Relaxed surfaces of Ti3O (P312)

Miller indices refer to the conventional cell with roughly a = 5.1 Å, c = 14.2 Å. A slab's termination, or an adsorbate's site, needn't be the most stable one. Unless it was free, the lattice is the bulk crystal's, which may come from another functional.

A (2-1-14) slab (30 O and 90 Ti atoms), relaxed in r2SCAN:
120
Lattice="8.8872 0 0 0 17.5366 0 0 0 24.5252" pbc="T T F"
Ti 1.46 0.29 7.477
Ti 4.461 0.308 7.483
Ti 7.413 0.273 7.529
O 0.011 7.552 7.548
O 5.931 7.575 7.548
Ti 4.427 14.977 7.607
Ti 7.413 14.979 7.632
Ti 1.46 15.084 7.633
Ti 5.866 5.742 8.048
Ti 0.062 5.724 8.057
Ti 0.076 2.723 8.154
Ti 5.858 2.727 8.162
Ti 2.978 5.559 8.221
O 4.472 13.11 8.175
O 7.372 13.095 8.194
Ti 2.968 2.663 8.289
Ti 7.419 8.312 8.565
Ti 1.461 8.14 8.726
Ti 4.477 8.171 8.717
Ti 4.332 11.218 8.742
O 5.942 0.767 8.846
O 8.883 0.776 8.852
Ti 1.503 10.996 8.945
Ti 7.356 11.209 8.852
O 1.467 6.188 9.47
O 4.477 6.208 9.48
Ti 2.955 13.533 9.538
Ti 0.028 16.342 9.509
Ti 5.89 16.319 9.486
Ti 2.971 16.415 9.478
Ti 5.914 13.472 9.597
Ti 8.868 13.527 9.558
Ti 1.459 4.167 10.121
Ti 4.483 4.175 10.12
Ti 7.408 4.165 10.083
Ti 7.406 1.318 10.219
O 2.965 11.535 10.229
O 8.876 11.523 10.211
Ti 1.426 1.316 10.261
Ti 4.508 1.308 10.253
Ti 2.965 6.736 10.821
Ti 3.004 9.517 10.795
Ti 5.934 9.534 10.782
Ti 8.839 9.501 10.755
Ti 0.02 6.693 10.885
Ti 5.919 6.718 10.9
O 1.498 16.862 10.927
O 4.435 16.857 10.926
O 0 4.693 11.536
O 5.935 4.702 11.534
Ti 1.458 14.861 11.537
Ti 4.468 14.863 11.545
Ti 1.487 12.047 11.594
Ti 4.396 12.024 11.637
Ti 7.411 14.84 11.6
Ti 7.465 12.023 11.652
Ti 0.02 2.691 12.181
Ti 2.966 2.662 12.193
Ti 5.911 2.695 12.188
O 4.472 10.03 12.263
O 7.395 10.03 12.263
Ti 0.02 17.37 12.344
Ti 2.966 17.399 12.332
Ti 5.911 17.365 12.337
Ti 7.411 5.221 12.925
Ti 1.487 8.013 12.931
Ti 4.396 8.037 12.888
Ti 7.465 8.037 12.874
Ti 1.458 5.199 12.988
Ti 4.468 5.198 12.98
O 0 15.368 12.989
O 5.935 15.359 12.991
O 1.498 3.199 13.598
O 4.435 3.203 13.599
Ti 5.919 13.342 13.625
Ti 0.02 13.368 13.64
Ti 3.004 10.544 13.73
Ti 5.934 10.527 13.743
Ti 2.965 13.325 13.705
Ti 8.839 10.56 13.771
Ti 1.426 1.207 14.265
Ti 4.508 1.216 14.272
Ti 7.406 1.206 14.307
O 2.965 8.525 14.296
O 8.876 8.537 14.314
Ti 1.459 15.894 14.404
Ti 4.483 15.885 14.405
Ti 7.408 15.896 14.442
Ti 5.914 6.589 14.928
Ti 2.971 3.646 15.047
Ti 0.028 3.719 15.017
Ti 5.89 3.741 15.039
Ti 2.955 6.528 14.987
Ti 8.868 6.533 14.967
O 4.477 13.852 15.046
O 1.467 13.872 15.055
Ti 1.503 9.064 15.58
O 8.883 1.748 15.673
O 5.942 1.756 15.679
Ti 7.356 8.851 15.673
Ti 4.332 8.842 15.784
Ti 1.461 11.92 15.799
Ti 4.477 11.889 15.808
Ti 7.419 11.748 15.96
Ti 2.968 17.398 16.236
O 7.372 6.965 16.331
Ti 2.978 14.502 16.304
O 4.472 6.95 16.35
Ti 0.076 17.337 16.371
Ti 5.858 17.333 16.363
Ti 0.062 14.336 16.468
Ti 5.866 14.318 16.477
Ti 1.46 4.977 16.892
Ti 4.427 5.083 16.918
Ti 7.413 5.081 16.894
Ti 1.46 2.234 17.048
Ti 4.461 2.216 17.043
Ti 7.413 2.251 16.996
O 0.011 12.508 16.977
O 5.931 12.486 16.977
